Relaxed structures: In3Zn on amorphous HfO2

The learned potential PET-MAD made the oxide and the electrode by melting and quenching. DFT then relaxed the atoms toward forces of 0.1 eV/Å.

A periodic stack of oxide and electrode (Hf42In39O84Zn13), relaxed in r2SCAN:
178
Lattice="10.5 0 0 0 10.5 0 0 0 27.1512" pbc="T T T"
O 8.941 2.922 0.021
Hf 5.494 -0.001 0.242
O 7.044 9.054 0.727
O 1.302 2.031 0.751
Hf 6.991 6.906 0.87
O 0.207 7.584 1.016
O 0.665 4.518 1.445
O 5.626 5.528 1.389
O 9.071 0.624 1.473
O 3.46 4.134 1.485
O 3.226 6.715 1.529
O 1.91 9.747 1.555
O 4.646 9.341 1.663
Hf 10.391 9.503 1.831
O 6.093 0.986 2.016
O 8.57 6.245 2.126
Hf 1.994 3.083 2.37
Hf 0.025 6.104 2.432
Hf 3.128 8.528 2.611
O 6.561 7.528 2.801
Hf 6.883 9.52 2.82
Hf 4.357 5.314 2.936
O 8.889 8.695 2.954
O 3.01 1.571 3.306
Hf 9.157 1.736 3.257
O 1.217 7.5 3.421
O 0.106 0.155 3.524
Hf 5.002 1.581 3.593
O 0.39 2.862 3.604
O 5.31 3.64 3.652
O 2.6 4.54 3.913
O 4.168 7.088 3.981
O 7.912 0.437 4.089
O 8.053 3.232 4.065
Hf 8.131 7 4.149
O 5.293 10.134 4.124
O 9.711 5.526 4.274
O 2.513 9.48 4.446
Hf 1.503 0.845 4.896
O 6.562 5.934 5.047
O 7.303 8.736 4.98
O 9.917 1.612 5.437
Hf 6.474 3.808 5.421
O 9.749 7.948 5.407
Hf 1.309 8.061 5.357
O 5.78 1.797 5.531
Hf 9.694 3.771 5.452
Hf 9.17 9.968 5.493
O 2.51 2.28 5.877
Hf 2.598 4.242 5.882
Hf 4.698 6.846 5.869
Hf 6.159 10.113 5.976
O 4.598 4.751 6.243
O 2.649 6.715 6.157
O 0.713 9.918 6.154
O 0.749 4.412 6.491
O 8.087 3.983 6.58
O 5.102 8.6 6.698
O 7.897 10.364 6.909
In 9.379 8.069 9.137
In 6.593 7.091 9.213
In 2.505 0.765 9.292
In 8.384 4.612 9.54
In 0.574 3.215 9.551
In 10.057 0.261 10.058
Zn 3.318 3.376 10.346
In 4.106 6.1 10.261
In 1.643 7.596 10.305
Zn 3.964 9.216 10.615
Zn 5.943 3.962 10.663
In 7.658 1.771 10.86
In 6.731 9.393 11.198
Zn 9.913 6.279 11.28
In 4.765 1.298 11.475
Zn 1.783 5.098 11.648
Zn 9.232 8.658 12.055
In 7.203 6.31 12.169
In 1.714 9.853 12.21
In 9.707 3.815 12.392
Zn 4.328 4.375 12.514
In 1.926 2.349 12.579
In 4.563 7.726 12.806
In 9.663 0.8 13.101
In 6.918 3.448 13.445
In 0.807 7.286 13.621
Zn 3.028 5.823 14.048
In 6.765 0.294 14.053
In 3.835 0.298 14.285
Zn 0.935 4.44 14.566
Zn 9.088 5.597 14.604
In 8.704 8.483 14.97
In 4.407 3.51 15.095
In 6.367 6.415 15.273
Zn 1.942 2.029 15.551
In 1.12 9.788 15.654
In 3.775 8.08 15.765
In 9.252 1.343 16.086
In 8.038 3.993 16.635
In 6.17 1.696 16.922
In 2.616 5.544 16.874
In 6.38 9.232 16.912
In 10.434 6.799 16.977
Zn 3.771 0.189 17.089
In 0.394 3.662 17.229
Zn 3.493 2.792 17.587
In 5.373 4.813 17.696
In 9.278 9.552 17.952
In 1.419 1.069 18.356
In 7.783 6.631 18.404
In 2.058 8.546 18.351
In 4.831 7.581 19.017
O 5.885 1.471 19.906
Hf 4.508 2.784 20.33
O 8.601 10.355 20.277
O 0.325 5.036 20.636
O 6.006 8.883 20.614
O 3.179 4.369 20.824
O 7.9 6.562 20.786
Hf 6.782 0.144 21.041
Hf 1.38 3.424 21.005
O 5.128 6.527 20.963
Hf 10.343 10.44 21.189
O 3.077 1.804 21.273
O 0.03 1.937 21.461
O 1.797 9.835 21.618
O 5.604 3.855 21.726
Hf 9.488 5.907 21.774
O 10.132 8.296 21.884
Hf 6.565 7.539 22.011
Hf 4.204 5.423 22.288
O 7.533 1.479 22.453
O 8.889 4.05 22.451
O 5.217 0.348 22.626
Hf 3.274 0.319 22.735
O 2.465 6.285 22.745
Hf 1.542 8.07 22.686
O 7.332 9.349 22.896
Hf 7.071 3.33 22.958
O 1.262 3.484 23.009
O 9.927 0.197 23.147
O 8.198 6.915 23.375
O 3.3 8.886 23.41
Hf 10.057 2.294 23.539
O 0.126 6.187 23.491
O 5.219 6.938 23.527
O 3.676 4.25 23.929
Hf 9.159 8.794 23.877
Hf 6.721 0.482 24.255
O 5.747 2.371 24.388
Hf 1.68 5.051 24.351
O 0.739 8.665 24.354
O 2.796 1.16 24.491
O 7.277 4.597 24.507
O 8.278 2.179 24.674
O 10.169 3.993 24.851
Hf 8.993 5.796 25.004
Hf 4.283 8.056 25.046
O 8.31 10.08 25.189
Hf 3.948 2.75 25.29
O 5.413 9.755 25.377
O 0.293 1.615 25.562
O 2.817 6.564 25.576
O 9.332 7.683 25.627
O 2.323 3.848 26.023
O 0.461 5.762 26.119
Hf 7.146 3.476 26.166
O 2.647 9.072 26.164
Hf 0.877 7.798 26.273
O 6.89 1.296 26.535
O 5.161 3.917 26.472
O 5.303 7.044 26.528
Hf 1.948 0.439 26.564
Hf 9.036 0.888 26.563
O 7.893 5.432 26.736
Hf 0.356 3.583 26.785
O 3.859 1.205 26.875
O 0.082 9.887 26.88
Hf 3.984 5.562 27.135

A periodic stack of oxide and electrode (Hf42In39O84Zn13), relaxed in r2SCAN:
178
Lattice="10.5 0 0 0 10.5 0 0 0 26.7159" pbc="T T T"
O 7.234 8.454 0.062
Hf 5.94 2.784 0.176
O 9.843 7.65 0.314
Hf 8.15 10.244 0.331
O 5.155 0.873 0.465
O 7.713 1.675 0.683
O 1.589 5.332 0.898
Hf 3.027 7.088 0.873
O 4.375 8.688 0.981
O 4.33 3.07 1.45
O 9.821 10.052 1.52
O 2.845 0.563 1.716
O 10.053 2.834 1.736
O 4.657 6.244 1.849
O 7.466 6.448 1.756
Hf 6.063 7.961 1.76
Hf 0.82 1.011 1.869
O 6.625 3.732 1.908
O 1.864 8.043 2.119
O 7.143 9.664 2.156
Hf 10.424 8.091 2.319
Hf 4.583 1.196 2.461
Hf 0.709 4.433 2.54
Hf 8.123 2.549 2.623
O 9.922 6.055 2.612
Hf 4.703 4.485 2.838
O 1.481 2.519 3.186
O 2.724 4.84 3.336
O 6.558 1.31 3.436
O 0.958 10.285 3.566
Hf 8.043 6.141 3.707
O 9.096 1.102 3.822
O 8.936 8.214 3.8
O 4.162 10.234 3.827
O 8.651 4.098 3.88
O 6.38 7.721 3.885
O 4.193 2.549 4.032
Hf 7.697 10.066 4.104
O 6.035 4.974 4.32
O 0.944 7.633 4.343
O 0.743 4.64 4.716
O 3.547 7.474 4.723
Hf 2.455 9.27 4.661
Hf 2.33 3.034 4.915
Hf 0.074 0.628 5.259
Hf 2.126 6.076 5.261
O 2.49 1.103 5.483
O 8.992 6.209 5.511
O 6.287 9.96 5.544
Hf 4.639 0.785 5.614
Hf 5.277 8.058 5.589
O 9.07 9.857 5.724
Hf 10.075 7.983 5.843
O 0.114 2.499 5.929
Hf 9.381 4.15 5.902
O 3.375 4.576 5.907
O 1.028 9.51 6.103
Hf 5.648 4.487 6.24
O 3.886 9.476 6.271
O 7.537 3.958 6.525
O 5.098 2.466 6.596
O 5.587 6.476 6.666
O 1.029 6.739 6.741
In 0.107 5.248 8.504
Zn 4.689 2.19 8.576
In 8.765 7.699 8.874
In 1.898 2.919 9.228
In 3.113 0.003 9.262
In 6.923 1.664 10.014
In 4.777 4.444 10.074
In 6.217 6.973 10.293
In 3.321 7.812 10.423
In 9.63 10.113 10.435
In 7.941 4.558 10.451
Zn 2.249 5.359 10.589
Zn 0.495 7.105 10.638
Zn 9.57 2.331 10.73
Zn 1.337 1.156 11.265
In 6.848 9.561 11.459
In 10.492 4.632 11.957
In 4.143 0.296 12.05
In 2.976 3.152 12.19
In 8.747 7.201 12.158
Zn 5.773 2.805 12.349
In 1.313 9.135 12.311
Zn 7.958 1.401 12.623
Zn 4.844 8.092 12.768
In 5.944 5.539 13.086
In 2.818 6.192 13.332
In 0.056 1.84 13.582
In 8.852 9.684 14.081
In 7.747 3.436 14.422
Zn 3.422 9.42 14.502
In 5.283 1.107 14.769
In 0.216 4.698 14.819
In 3.501 3.444 15.058
In 0.893 7.936 15.096
In 8.429 6.581 15.393
In 5.911 8.321 15.42
In 2.196 0.65 16.203
In 5.199 5.634 16.42
In 7.655 0.899 16.517
Zn 2.318 5.55 16.465
Zn 10.103 9.924 16.626
In 10.283 2.182 16.655
In 3.242 7.959 17.009
In 7.919 4.116 17.229
In 5.315 2.826 17.491
Zn 0.164 4.722 17.537
In 4.866 10.287 17.535
In 7.787 8.683 17.762
In 2.396 3.189 18
In 0.029 7.337 17.965
Zn 1.443 9.627 18.566
In 6.646 6.223 19.072
O 9.635 1.999 19.706
O 7.519 9.735 19.946
O 2.373 1.963 20.013
Hf 9.162 4.175 20.119
O 6.115 1.949 20.306
Hf 4.202 1.27 20.404
Hf 8.038 1.085 20.587
O 5.38 7.415 20.589
O 1.044 10.143 20.63
O 5.655 4.782 20.736
O 8.311 5.874 20.759
O 2.764 5.341 20.889
O 0.394 3.888 21.047
Hf 0.696 1.686 21.076
O 4.393 10 21.104
Hf 6.156 9.135 21.259
O 8.055 3.143 21.379
O 0.061 7.01 21.457
Hf 4.382 6.053 21.676
Hf 6.102 3.309 21.977
O 9.494 0.826 22.088
Hf 1.213 5.453 22.083
Hf 0.905 8.767 22.054
O 4.346 2.131 22.218
O 6.971 0.341 22.254
O 2.517 7.507 22.397
Hf 8.66 6.766 22.586
O 6.983 8.13 22.831
O 1.582 1.886 22.911
O 4.624 4.4 23.047
O 9.656 8.588 23.093
O 9.757 5.135 23.184
O 7.137 5.202 23.399
O 4.787 6.905 23.643
O 2.154 4.643 23.652
Hf 8.204 0.82 23.773
O 7.122 2.547 23.835
Hf 3.254 2.848 23.86
O 1.372 9.513 23.943
O 9.62 2.249 24.446
Hf 8.595 3.983 24.385
Hf 2.998 7.748 24.402
O 0.999 6.827 24.526
Hf 5.504 5.189 24.726
Hf 0.882 1.169 24.788
O 8.516 7.28 24.798
Hf 6.316 8.387 24.792
O 3.115 1.076 24.915
O 4.447 9.121 24.986
Hf 10.339 8.391 25.087
O 7.094 10.266 25.098
O 9.598 10.34 25.341
O 1.552 3.05 25.417
O 4.674 3.434 25.405
Hf 1.276 5.004 25.59
O 3.264 6.119 25.71
O 7.165 4.367 25.936
O 9.698 4.964 25.911
O 6.127 6.661 25.926
O 2.215 8.522 26.212
Hf 3.348 10.334 26.498
Hf 8.209 6.324 26.573
O 1.28 0.572 26.651

A periodic stack of oxide and electrode (Hf42In39O84Zn13), relaxed in r2SCAN:
178
Lattice="10.5 0 0 0 10.5 0 0 0 27.1237" pbc="T T T"
Hf 3.057 10.135 0.043
O 1.332 0.709 0.11
Hf 8.612 6.968 0.053
Hf 1.306 4.487 0.431
O 7.905 3.074 0.66
Hf 6.314 9.574 0.789
O 10.136 6.092 1.076
O 10.454 3.169 1.234
O 7.541 5.636 1.172
O 4.91 2.861 1.264
O 2.207 6.272 1.277
Hf 10.459 0.968 1.517
O 4.767 6.222 1.455
O 4.451 0.166 1.565
O 7.773 8.13 1.565
O 10.144 9.359 1.599
Hf 6.692 1.913 1.765
O 2.356 9.312 1.874
O 2.633 3.898 1.966
Hf 8.888 4.335 2.049
Hf 0.975 7.831 1.977
O 7.588 0.1 2.097
O 5.495 8.573 2.391
O 1.64 1.328 2.586
Hf 6.468 6.73 2.564
Hf 3.606 2.3 2.9
Hf 3.431 5.553 3.002
O 8.253 2.615 3.101
Hf 3.865 9.294 3.251
Hf 8.657 9.297 3.254
O 5.612 1.636 3.506
O 2.616 7.534 3.494
O 9.962 0.482 3.606
O 10.122 4.889 3.602
O 7.439 5.114 3.597
O 10.285 7.725 3.684
O 4.42 3.907 3.974
O 5.07 6.463 4.082
O 7.694 7.727 4.067
O 3.485 0.563 4.168
Hf 1.328 0.814 4.553
O 2.169 2.767 4.627
O 2.213 5.346 4.69
O 7.675 0.035 4.819
Hf 8.958 6.251 4.798
Hf 8.639 1.814 4.89
O 5.053 9.171 5.085
O 1.535 9.425 5.179
Hf 5.55 0.743 5.27
Hf 0.539 4.107 5.387
Hf 6.699 4.367 5.392
Hf 1.687 7.4 5.356
O 0.007 2.018 5.634
O 8.844 4.078 5.615
O 6.903 2.346 5.796
Hf 3.52 3.72 5.954
O 0.095 6.222 5.987
O 7.277 6.171 6.05
Hf 5.258 7.265 5.959
O 4.345 1.976 6.283
O 5.035 4.997 6.379
O 3.342 7.296 6.391
O 1.794 4.03 6.985
In 6.435 8.482 8.558
In 1.786 4.553 9.143
In 0.513 9.257 9.211
In 4.83 3.408 9.546
In 3.84 6.602 9.656
In 6.494 0.818 9.783
In 9.434 1.358 9.945
Zn 0.413 6.641 10.181
In 9.221 4.581 10.459
In 8.547 7.866 10.531
In 6.473 5.801 10.562
In 4.506 9.32 10.768
In 1.565 2.444 11.046
Zn 2.131 10.432 11.106
In 4.349 1.528 11.851
In 2.07 7.814 11.896
In 6.858 3.344 11.992
In 3.579 4.56 12.179
In 10.108 9.864 12.215
Zn 7.769 0.873 12.407
Zn 9.708 2.608 12.485
Zn 4.832 7.049 12.525
In 6.81 8.932 12.587
In 0.718 5.143 12.722
In 8.412 6.335 13.413
In 2.345 0.578 14.015
Zn 8.298 3.675 14.353
In 5.649 5.074 14.421
In 3.112 8.2 14.545
In 5.117 2.084 14.738
In 0.506 2.763 15.087
Zn 5.923 7.823 15.145
In 10.084 9.818 15.157
In 7.099 10.336 15.299
In 2.725 4.691 15.396
In 0.526 6.83 15.434
Zn 4.448 10.013 16.132
Zn 8.601 1.916 16.383
Zn 6.692 3.541 16.599
In 8.425 7.766 16.56
In 9.094 4.893 16.738
Zn 4.117 6.818 16.756
In 2.993 1.776 16.917
Zn 6.47 5.957 16.96
In 1.912 9.244 17.103
Zn 0.345 0.987 17.28
In 6.042 1.267 17.943
In 4.319 4.226 18.082
In 0.643 3.527 18.227
In 1.808 6.395 18.157
In 5.8 8.602 18.179
In 8.631 10.175 18.215
O 4.523 4.445 20.388
O 1.365 6.636 20.58
O 4.103 7.966 20.619
O 1.04 10.113 20.839
O 7.17 2.85 20.933
O 6.749 6.366 20.867
O 9.627 4.687 21.065
O 2.06 3.01 21.316
Hf 1.068 4.808 21.335
O 9.278 8.333 21.302
Hf 4.711 6.244 21.388
Hf 0.783 8.288 21.523
Hf 7.74 4.617 21.576
O 6.444 9.825 21.602
Hf 0.992 1.289 21.832
Hf 7.467 8.085 21.878
O 3.352 0.702 22.022
Hf 4.182 3.324 22.034
Hf 4.373 9.412 21.967
O 9.535 1.432 22.094
Hf 7.481 1.603 22.443
O 3.067 5.226 22.453
O 5.621 4.791 22.738
O 2.425 8.722 22.814
O 5.406 1.919 22.898
O 5.393 7.606 22.871
O 8.096 6.022 23.167
O 0.654 4.744 23.33
O 7.758 3.424 23.444
O 0.293 7.438 23.363
O 1.623 1.638 23.729
O 7.658 8.618 23.843
O 4.851 9.887 23.966
Hf 3.672 1.081 24.061
O 3.677 3.284 24.191
O 7.778 0.783 24.423
Hf 9.847 5.989 24.372
Hf 2.389 4.911 24.468
Hf 6.675 5.024 24.475
O 0.11 10.091 24.486
Hf 1.566 8.478 24.689
O 2.932 6.851 24.842
Hf 5.827 8.345 24.763
O 2.573 10.154 25.133
Hf 8.83 9.692 25.178
O 9.711 2.903 25.353
O 5.544 6.441 25.444
Hf 0.609 1.546 25.469
O 6.156 3.473 25.682
O 8.288 5.596 25.7
O 9.824 7.8 25.699
O 0.791 5.446 25.762
Hf 7.926 2.238 25.881
O 4.05 1.256 26.131
O 1.911 3.05 26.181
O 7.313 8.682 26.318
Hf 4.34 3.137 26.493
O 3.366 4.92 26.457
O 9.326 0.702 26.637
O 4.719 8.743 26.661
O 2.072 8.265 26.781
Hf 3.666 6.873 26.866
O 6.604 0.926 27.064

A periodic stack of oxide and electrode (Hf42In39O84Zn13), relaxed in r2SCAN:
178
Lattice="10.5 0 0 0 10.5 0 0 0 26.964" pbc="T T T"
Hf 5.581 4.946 0.049
O 4.758 0.926 0.157
Hf 3.139 2.383 0.359
Hf 3.421 7.669 0.352
Hf 7.381 7.659 0.501
O 1.208 1.808 0.659
O 7.198 0.275 0.949
O 9.23 6.513 0.95
O 9.031 3.375 1.011
O 5.436 8.284 1.147
O 1.611 6.886 1.225
O 3.14 9.385 1.372
O 6.812 5.819 1.542
O 4.16 6.019 1.463
Hf 7.185 2.341 1.551
O 5.385 3.445 1.664
O 0.659 9.93 1.679
Hf 5.117 10.262 1.738
Hf 9.14 9.983 1.878
O 2.771 3.796 1.96
Hf 8.872 5.041 2.224
O 3.421 1.314 2.271
O 7.819 8.485 2.387
Hf 2.222 5.652 2.656
O 8.715 1.095 2.91
O 5.919 1.352 3.008
O 0.234 4.597 2.963
Hf 2.135 10.428 3.016
O 7.711 3.557 3.067
Hf 5.62 6.048 3.212
Hf 4.175 2.975 3.361
O 4.461 9.821 3.672
O 7.86 5.98 3.832
O 1.104 1.421 3.926
O 3.666 6.551 3.919
O 9.713 9.255 3.894
O 5.525 4.382 4.304
O 1.188 6.721 4.281
Hf 0.691 3.287 4.427
Hf 7.927 8.033 4.362
O 2.576 4.215 4.471
O 5.923 7.592 4.482
O 2.173 9.215 4.695
Hf 8.942 0.734 4.922
Hf 5.595 0.609 5.005
O 4.15 1.922 5.024
Hf 7.454 3.74 5.045
O 7.379 9.905 4.959
O 9.372 2.776 5.055
Hf 4.104 8.364 5.132
Hf 0.37 8.629 5.531
O 7.102 1.863 5.628
Hf 2.175 5.895 5.733
O 9.114 7.482 5.901
O 0.59 4.584 6.155
O 10.181 10.328 6.216
O 4.928 9.709 6.332
O 8.128 4.888 6.456
O 3.568 7.094 6.626
O 0.916 7.136 6.875
Hf 9.722 5.855 7.006
Zn 3.548 7.554 8.624
In 5.502 9.751 8.668
In 1.218 2.038 9.104
In 4.334 1.869 9.483
In 8.158 5.551 9.566
In 2.491 9.905 9.606
In 0.663 4.852 9.831
In 5.781 7.135 10.288
Zn 3.352 5.802 10.402
Zn 7.6 10.338 10.483
In 5.681 4.123 10.698
In 1.196 7.602 10.734
In 8.239 2.451 10.805
In 10.3 0.001 10.851
Zn 2.805 3.485 11.143
In 8.83 7.891 11.304
Zn 0.417 2.656 11.918
Zn 2.601 1.028 12.018
In 5.567 1.009 12.109
In 9.098 4.951 12.202
In 3.753 8.833 12.204
Zn 6.49 8.863 12.341
In 1.759 5.443 12.911
In 5.012 5.81 13.2
Zn 6.593 3.337 13.343
Zn 8.43 10.338 13.261
Zn 0.419 0.64 13.636
In 0.483 8.31 13.74
In 3.814 3.121 13.765
In 9.065 2.641 14.242
In 7.659 6.73 14.307
Zn 10.129 5.412 14.675
In 2.934 0.22 14.853
In 3.218 7.469 14.853
In 5.761 9.031 15.131
In 1.305 3.398 15.386
In 5.683 1.473 15.687
In 8.783 9.693 16.001
In 6.621 4.399 16.148
Zn 9.974 7.268 16.316
In 0.528 0.982 16.679
In 3.854 3.58 16.949
In 1.558 8.821 17.013
In 8.236 1.924 17.134
In 4.7 6.541 17.223
In 9.396 4.7 17.315
In 1.819 5.855 17.276
In 7.505 7.201 17.383
In 3.364 0.781 18.025
In 6.252 9.959 18.136
In 1.204 3.127 18.686
Zn 3.713 8.575 18.676
O 8.806 1.671 19.339
O 0.179 9.276 19.901
Hf 10.341 0.626 20.247
O 5.639 2.456 20.617
O 1.642 6.289 20.642
O 7.936 4.318 20.73
O 3.633 8.335 20.652
Hf 7.548 2.429 20.774
O 3.337 4.38 21.122
Hf 0.141 7.6 21.078
O 6.12 9.874 21.112
O 5.684 6.159 21.16
O 8.518 7.838 21.196
Hf 3.752 6.44 21.411
O 8.756 0.467 21.526
O 3.374 0.969 21.605
Hf 1.32 4.533 21.783
Hf 7.561 6.01 21.75
Hf 4.302 2.826 22.026
Hf 4.295 9.7 21.966
O 0.671 1.078 22.079
O 10.001 5.822 22.079
Hf 7.534 9.32 22.35
O 0.961 8.364 22.595
O 7.609 2.281 22.799
O 10.398 3.504 22.917
O 4.059 7.473 23.135
O 2.453 3.201 23.182
O 2.226 5.77 23.19
O 7.087 7.483 23.22
Hf 9.531 1.53 23.287
O 5.149 3.921 23.532
Hf 2.204 1.147 23.556
O 7.73 4.941 23.593
O 5.661 9.551 23.589
O 2.9 9.743 23.614
O 4.295 1.497 23.814
Hf 9.639 5.063 24.034
O 8.606 10.236 23.967
Hf 2.087 7.812 24.131
Hf 6.798 3.14 24.485
O 10.368 6.934 24.558
Hf 5.665 7.533 24.644
O 0.457 1.075 24.761
Hf 3.071 4.6 24.825
O 8.956 2.811 24.921
Hf 4.711 0.123 25.178
O 6.551 1.196 25.182
O 4.575 5.949 25.464
O 4.048 8.58 25.61
O 2.728 0.784 25.757
O 2.195 6.334 25.755
O 1.797 3.486 25.911
O 6.626 8.954 25.886
Hf 7.968 10.428 25.861
O 10.179 4.916 26.03
O 6.858 6.394 26.012
O 1.345 8.657 25.973
O 4.259 3.589 26.167
Hf 10.315 2.917 26.485
O 6.886 3.515 26.518
Hf 0.218 6.873 26.525
Hf 0.98 0.044 26.599
O 9.529 0.812 26.905
O 9.048 8.831 26.923

A periodic stack of oxide and electrode (Hf42In39O84Zn13), relaxed in r2SCAN:
178
Lattice="10.5 0 0 0 10.5 0 0 0 27.4479" pbc="T T T"
Hf 6.288 4.319 0.041
Hf 2.536 5.196 0.043
Hf 1.418 1.683 0.359
O 8.1 5.563 0.631
Hf 0.117 8.86 0.675
Hf 8.029 1.523 0.802
O 9.941 2.372 0.818
O 6.074 2.415 0.954
O 1.459 10.337 1.246
O 9.219 10.21 1.338
O 0.117 5.002 1.475
O 1.669 7.905 1.663
O 6.834 0.025 1.838
O 7.074 7.643 1.757
O 4.192 9.741 1.828
O 2.625 5.596 1.933
O 5.894 4.977 1.95
O 9.74 7.681 2.125
O 1.513 2.526 2.256
O 8.068 3.288 2.277
Hf 7.654 5.789 2.724
Hf 10.099 3.419 2.756
Hf 0.98 6.31 2.834
Hf 8.262 9.039 2.786
Hf 2.465 9.36 2.886
O 4.262 1.674 2.99
Hf 5.847 3.174 2.959
Hf 5.484 0.072 3.333
O 9.496 5.288 3.647
O 1.757 0.452 3.922
Hf 2.595 2.521 3.876
O 1.349 4.308 4.078
O 6.591 1.71 4.173
O 4.262 3.803 4.197
O 7.939 7.168 4.216
O 1.562 7.944 4.219
O 9.586 2.218 4.258
O 6.856 9.472 4.345
O 9.456 9.76 4.3
O 6.899 4.484 4.385
O 4.11 9.376 4.368
Hf 0.161 0.737 5.18
Hf 7.822 2.674 5.591
Hf 8.942 6.027 5.591
O 5.23 6.564 5.646
O 1.532 2.293 5.683
Hf 5.027 4.612 5.843
O 0.475 6.108 5.836
Hf 4.712 8.366 6.006
Hf 8.125 9.449 5.961
O 9.195 4.08 6.162
Hf 1.264 4.254 6.188
Hf 1.08 8.072 6.211
O 8.588 0.881 6.307
O 9.291 7.874 6.471
O 3.132 4.57 6.552
O 0.581 9.927 6.568
O 6.255 3.27 6.661
O 2.95 8.136 6.804
O 6.363 9.101 6.939
In 7.369 5.931 8.771
In 10.142 4.424 8.865
Zn 6.421 8.813 8.978
In 4.121 0.16 9.24
In 1.329 6.88 9.613
In 2.505 3.765 9.735
In 6.55 2.064 9.932
In 0.235 9.642 9.949
In 4.297 7.48 9.956
Zn 8.055 10.447 10.133
In 9.709 2.031 10.267
In 5.202 4.59 10.395
Zn 8.431 8.131 10.425
Zn 1.888 1.178 10.467
Zn 9.148 5.91 10.955
In 2.73 9.311 11.714
In 4.157 2.02 11.788
In 5.849 9.794 11.758
In 0.704 4.482 11.918
In 7.906 3.81 12.046
In 6.5 6.768 12.011
In 3.147 6.073 12.364
In 0.198 7.692 12.382
Zn 0.727 1.706 12.627
In 8.919 0.033 12.855
Zn 5.239 4.226 13.402
In 6.642 1.816 14.042
In 8.366 7.47 14.289
In 2.96 2.253 14.468
In 2.922 9.727 14.644
In 10.21 3.887 14.671
In 5.877 9.409 14.726
Zn 0.349 8.687 14.94
Zn 0.144 0.841 14.958
In 4.69 6.576 15
In 7.464 4.811 15.437
In 2.212 4.84 15.822
Zn 2.241 7.461 16.113
In 4.905 3.595 16.382
In 8.639 2.112 16.491
In 10.147 6.495 16.492
In 8.741 9.68 16.502
Zn 1.112 2.382 16.776
In 6.074 0.874 16.93
Zn 3.377 1.139 16.952
In 6.831 7.575 17.055
In 1.078 9.989 17.391
In 4.192 9.004 17.472
In 9.415 4.282 18.228
Zn 6.351 5.15 18.156
In 3.839 6.051 18.279
In 1.775 3.988 18.932
O 7.649 4.663 19.465
O 2.887 2.307 20.322
O 0.571 6.842 20.937
O 0.091 0.232 21.339
O 5.58 3.429 21.296
O 2.25 9.292 21.326
O 7.801 2.1 21.428
Hf 7.657 4.218 21.394
Hf 2.035 0.9 21.488
O 9.608 4.272 21.476
O 5.376 7.94 21.509
O 8.88 8.732 21.478
O 4.16 0.487 21.7
Hf 3.639 3.511 21.75
Hf 0.783 5.116 21.746
Hf 0.351 8.596 21.721
O 6.802 10.243 21.684
Hf 8.726 0.441 22.209
Hf 5.91 1.512 22.164
O 2.913 5.28 22.224
Hf 4.065 9.053 22.296
O 1.575 2.866 22.442
O 7.343 6.14 22.413
Hf 7.141 8.245 22.443
O 4.421 2.514 23.412
O 2.035 0.57 23.527
O 7.705 3.909 23.528
O 9.653 1.568 23.693
O 0.768 5.907 23.716
O 0.41 8.577 23.74
O 7.007 1.263 23.835
O 8.285 9.576 23.754
O 3.079 8.05 23.902
O 5.282 9.418 23.925
O 4.823 6.007 24.08
Hf 2.766 5.732 24.218
Hf 0.948 2.296 24.333
Hf 6.829 5.565 24.349
O 6.844 7.672 24.554
O 2.619 3.791 24.825
Hf 8.203 2.574 24.923
Hf 1.867 9.591 24.94
Hf 6.928 10.094 25.108
Hf 10.218 7.138 25.214
O 10.066 3.425 25.299
Hf 4.764 7.754 25.323
O 6.113 3.696 25.418
Hf 4.363 2.716 25.51
O 8.611 5.878 25.503
O 5.414 0.972 25.843
O 1.09 0.875 25.875
O 3.225 6.532 26.083
O 3.515 9.357 26.162
O 8.048 0.835 26.314
O 0.928 8.5 26.273
O 0.63 5.944 26.506
O 5.981 6.193 26.462
O 9.059 8.261 26.657
O 6.032 8.95 26.708
O 8.044 3.321 26.891
O 1.4 3.588 27.15
O 4.223 4.114 27.123
Hf 9.847 4.423 27.1
O 3.365 1.566 27.172
Hf 7.429 7.343 27.256
Hf 4.567 10.472 27.398
